Relaxed point defects in Ba3BiAs (P21/c)

Each is one defect in a periodic cell, named by the atoms that it adds and removes. Nearby atoms may have rearranged, and its site needn't be the most stable one. Unless it was free, the lattice is the bulk crystal's, which may come from another functional.

Se in place of one As atom (As11Ba36Bi12Se, atomic moments summing to 0.3 μB), loosely relaxed in r2SCAN+rVV10:
60
Lattice="1.6724 9.1178 -9.287 -9.8194 9.1178 0.0598 8.147 9.1178 9.2272" pbc="T T T"
Ba 1.741 9.06 -7.281
Bi -2.737 13.082 -7.163
Bi -4.622 17.63 -6.801
Ba 0.693 13.714 -6.698
Ba -1.659 10.255 -5.307
Ba 4.573 11.796 -4.914
As 0.243 7.238 -4.786
Ba -5.249 11.831 -4.768
As 0.251 16.306 -4.806
Se 1.484 11.085 -4.562
Ba -2.783 15.435 -4.367
Ba 3.284 17.214 -3.91
Ba -6.502 17.169 -3.828
Ba 0.912 4.576 -2.584
Ba 0.821 13.725 -2.628
Bi -3.626 9.639 -2.389
Bi -3.579 18.829 -2.424
Bi 4.361 14.225 -2.263
Bi -5.471 14.276 -2.129
Ba -0.148 9.139 -2.027
Ba -0.11 18.275 -2.04
Ba -2.422 12.645 -0.852
Ba -2.454 3.538 -0.763
Ba -2.444 21.792 -0.744
Ba 3.677 20.124 -0.257
As -0.619 6.54 -0.159
Ba -6.142 10.998 -0.168
Ba 3.729 11.006 -0.18
As -0.572 15.657 -0.165
As -0.605 24.761 -0.155
As 0.627 11.703 0.106
As 0.592 2.614 0.211
Ba -3.722 7.218 0.223
Ba 6.119 16.352 0.165
As 0.582 20.846 0.156
Ba -3.666 16.344 0.254
Ba 2.451 14.699 0.724
Ba 2.456 23.786 0.726
Ba 2.441 5.585 0.758
Ba 0.109 9.124 2.022
Ba 0.109 18.235 2.039
Bi -4.399 13.079 2.238
Bi 5.445 13.11 2.182
Bi 3.566 8.536 2.429
Bi 3.566 17.654 2.413
Ba -0.938 13.651 2.592
Ba -0.918 22.79 2.636
Ba -3.278 10.106 3.899
Ba 6.551 10.141 3.851
Ba 2.854 11.803 4.418
As -1.444 16.278 4.469
As -0.234 11.088 4.782
Ba 5.296 15.581 4.83
As -0.214 20.212 4.81
Ba -4.527 15.558 4.875
Ba 1.611 17.224 5.372
Ba -0.742 13.705 6.656
Bi 4.598 9.691 6.808
Bi 2.707 14.253 7.03
Ba -1.76 18.255 7.252

Se in place of one As atom (As23Ba72Bi24Se, charge +1), relaxed in r2SCAN+rVV10:
120
Lattice="11.4919 9.1178 -9.3469 11.4919 -9.1178 -9.3469 -17.9664 0 -9.1674" pbc="T T T"
Ba 5.095 -0.069 -25.861
Ba 1.683 0.998 -23.999
As 3.598 -1.9 -23.384
Se 4.754 1.992 -23.117
Ba 0.502 -2.685 -22.979
Ba 6.657 -1.068 -22.456
Bi 9.583 0.599 -21.077
Bi -0.201 0.59 -21.015
Bi -2.086 -3.965 -20.74
Ba 13.06 0.021 -20.678
Bi -2.088 5.153 -20.743
Ba 3.228 -0.014 -20.598
Ba 0.888 -5.577 -19.311
Ba 0.879 3.546 -19.32
As 12.562 -2.594 -18.809
Ba -2.802 1.886 -18.767
Ba 7.058 1.887 -18.758
Ba -2.801 -7.233 -18.748
As 2.734 -2.598 -18.748
As 3.946 2.576 -18.498
As 13.761 2.595 -18.479
Ba 9.48 -1.889 -18.396
As -5.879 2.617 -18.352
As -5.878 -6.515 -18.299
Ba -0.345 -1.881 -18.328
Ba -0.343 7.237 -18.34
Ba -4.029 -3.524 -17.784
Ba 5.786 -3.538 -17.833
Ba -4.027 5.569 -17.786
Ba 5.787 5.575 -17.85
Ba 3.439 -0.012 -16.554
Ba 13.256 -0.02 -16.608
Ba -6.387 0.001 -16.489
Bi 8.776 -5.135 -16.415
Bi -1.043 3.975 -16.356
Bi 8.78 3.978 -16.407
Bi -1.05 -5.149 -16.339
Bi 6.899 -0.588 -16.154
Bi 16.718 -0.584 -16.222
Bi -2.927 -0.575 -16.102
Bi -2.944 8.532 -16.087
Ba 2.412 -4.581 -15.963
Ba 12.236 -4.576 -16.024
Ba -7.416 -4.497 -15.957
Ba 2.422 4.534 -15.988
Ba 12.238 4.546 -16.027
Ba -7.399 4.557 -15.898
Ba 0.076 -8.117 -14.681
Ba 0.062 1.018 -14.676
Ba 9.888 1.016 -14.734
Ba -9.768 1.027 -14.616
Ba 6.189 -6.44 -14.175
As 11.731 -1.96 -14.155
Ba 6.202 2.682 -14.157
Ba 16.005 2.696 -14.236
Ba -3.612 -6.451 -14.149
As 1.909 -1.956 -14.111
Ba -3.631 2.675 -14.117
As 1.909 7.151 -14.117
As -7.919 -1.952 -14.031
As 3.106 -7.162 -13.772
Ba 8.644 -2.676 -13.753
As 3.112 1.966 -13.795
As 12.932 1.964 -13.831
Ba 8.642 6.449 -13.753
Ba -1.174 -2.658 -13.695
As -6.719 1.97 -13.716
Ba -1.161 6.425 -13.697
Ba -11.012 -2.655 -13.627
Ba 14.77 -1.011 -13.255
Ba 4.953 -1.013 -13.195
Ba 4.951 8.1 -13.202
Ba -4.87 -1.005 -13.136
Ba 12.417 4.586 -11.969
Ba 2.6 -4.538 -11.909
Ba 12.417 -4.533 -11.948
Ba 2.601 4.575 -11.912
Bi 7.936 -8.528 -11.766
Ba -7.267 -4.496 -11.841
Bi 7.938 0.589 -11.769
Ba -7.224 4.571 -11.839
Bi -1.886 0.586 -11.71
Bi -11.707 0.591 -11.642
Bi -3.797 -4.009 -11.496
Bi 6.061 -3.97 -11.513
Bi -3.762 5.12 -11.455
Bi 6.06 5.146 -11.516
Ba 11.398 0.034 -11.386
Ba -8.244 0.041 -11.264
Ba 1.582 0.022 -11.329
Ba 9.047 -5.584 -10.086
Ba 9.043 3.547 -10.088
Ba -0.765 -5.573 -10.039
Ba -0.769 3.536 -10.032
Ba 5.356 -7.23 -9.538
As 1.065 -2.599 -9.463
As 10.88 -2.582 -9.516
Ba -4.462 1.882 -9.474
Ba 5.36 1.887 -9.531
As 10.894 6.53 -9.509
As -8.745 -2.599 -9.414
Ba -2.021 -1.882 -9.065
Ba 7.791 -1.864 -9.13
As -7.55 2.608 -9.069
As 2.274 2.599 -9.131
Ba 7.801 7.233 -9.128
Ba 4.111 -3.537 -8.551
Ba 4.11 5.577 -8.555
Ba 1.757 -0.019 -7.262
Ba -8.049 -0.016 -7.205
Bi 7.112 -5.139 -7.116
Bi 7.109 3.994 -7.114
Bi 5.22 -0.583 -6.875
Bi -4.595 -0.59 -6.829
Ba -1.612 1.02 -5.393
Ba 4.517 2.685 -4.883
As 0.232 -1.954 -4.811
As 1.433 1.968 -4.474
Ba 3.275 -1.011 -3.907
Ba -0.096 0.028 -2.042

Se in place of one As atom (As11Ba36Bi12Se, charge +1), relaxed in HSE06:
60
Lattice="1.6724 9.1178 -9.287 -9.8194 9.1178 0.0598 8.147 9.1178 9.2272" pbc="T T T"
Ba 1.764 9.064 -7.294
Bi -2.711 13.084 -7.057
Bi -4.611 17.645 -6.785
Ba 0.711 13.744 -6.723
Ba -1.665 10.122 -5.422
Ba 4.541 11.789 -4.904
As 0.251 7.23 -4.794
Ba -5.31 11.808 -4.817
As 0.236 16.287 -4.793
Se 1.415 11.107 -4.552
Ba -2.843 15.562 -4.411
Ba 3.287 17.222 -3.907
Ba -6.501 17.16 -3.825
Ba 0.937 4.556 -2.597
Ba 0.907 13.741 -2.614
Bi -3.551 9.72 -2.453
Bi -3.591 18.843 -2.446
Bi 4.368 14.231 -2.249
Bi -5.426 14.257 -2.155
Ba -0.133 9.099 -2.008
Ba -0.116 18.267 -2.031
Ba -2.459 3.519 -0.735
Ba -2.466 12.648 -0.729
Ba -2.439 21.784 -0.739
As -0.611 6.523 -0.159
Ba -6.155 10.997 -0.161
Ba 3.713 11.006 -0.166
As -0.586 15.629 -0.178
Ba 3.679 20.12 -0.232
As -0.601 24.754 -0.148
As 0.599 11.707 0.072
Ba 6.122 16.343 0.146
As 0.593 2.617 0.201
Ba -3.701 7.249 0.229
Ba -3.666 16.361 0.236
As 0.594 20.851 0.159
Ba 2.463 5.594 0.739
Ba 2.451 14.698 0.737
Ba 2.446 23.802 0.737
Ba 0.125 9.136 2.02
Ba 0.107 18.235 2.029
Bi -4.409 13.073 2.214
Bi 5.43 13.103 2.171
Bi 3.569 8.53 2.432
Bi 3.566 17.643 2.424
Ba -0.947 13.667 2.603
Ba -0.941 22.794 2.635
Ba 6.536 10.141 3.849
Ba -3.275 10.127 3.897
Ba 2.858 11.799 4.449
As -1.433 16.281 4.478
As -0.233 11.078 4.778
Ba 5.302 15.552 4.825
As -0.237 20.196 4.805
Ba -4.512 15.563 4.866
Ba 1.611 17.214 5.373
Ba -0.724 13.693 6.659
Bi 4.582 9.7 6.805
Bi 2.731 14.279 7.074
Ba -1.782 18.238 7.249

Se in place of one As atom (As11Ba36Bi12Se, atomic moments summing to 0.2 μB), relaxed in HSE06:
60
Lattice="1.6724 9.1178 -9.287 -9.8194 9.1178 0.0598 8.147 9.1178 9.2272" pbc="T T T"
Ba 1.748 9.066 -7.273
Bi -2.736 13.077 -7.161
Bi -4.613 17.616 -6.781
Ba 0.686 13.725 -6.7
Ba -1.669 10.283 -5.301
Ba 4.564 11.795 -4.898
As 0.259 7.237 -4.769
Ba -5.277 11.832 -4.751
As 0.258 16.309 -4.805
Se 1.482 11.083 -4.559
Ba -2.783 15.44 -4.384
Ba 3.288 17.207 -3.91
Ba -6.482 17.155 -3.821
Ba 0.926 4.572 -2.585
Ba 0.856 13.726 -2.612
Bi -3.629 9.631 -2.386
Bi -3.579 18.822 -2.43
Bi 4.377 14.231 -2.26
Bi -5.459 14.274 -2.116
Ba -0.157 9.114 -2.013
Ba -0.116 18.272 -2.04
Ba -2.469 3.528 -0.773
Ba -2.453 12.62 -0.838
Ba -2.447 21.788 -0.74
Ba 3.661 20.109 -0.259
Ba -6.161 10.982 -0.151
Ba 3.716 11.008 -0.171
As -0.563 15.661 -0.157
As -0.601 24.76 -0.152
As -0.616 6.531 -0.147
As 0.618 11.708 0.099
As 0.576 20.855 0.142
As 0.578 2.617 0.205
Ba -3.722 7.211 0.215
Ba -3.659 16.344 0.242
Ba 6.134 16.363 0.161
Ba 2.461 14.71 0.724
Ba 2.45 23.803 0.716
Ba 2.442 5.592 0.761
Ba 0.12 9.129 2.02
Ba 0.124 18.253 2.035
Bi -4.397 13.078 2.225
Bi 5.438 13.112 2.172
Bi 3.574 8.536 2.432
Bi 3.585 17.684 2.431
Ba -0.952 13.656 2.582
Ba -0.926 22.804 2.636
Ba 6.549 10.15 3.845
Ba -3.287 10.094 3.891
Ba 2.846 11.806 4.424
As -1.442 16.285 4.468
As -0.241 11.083 4.768
Ba 5.31 15.591 4.806
As -0.223 20.212 4.803
Ba -4.514 15.558 4.861
Ba 1.611 17.21 5.368
Ba -0.736 13.695 6.643
Bi 4.593 9.691 6.79
Bi 2.711 14.251 7.034
Ba -1.769 18.243 7.249
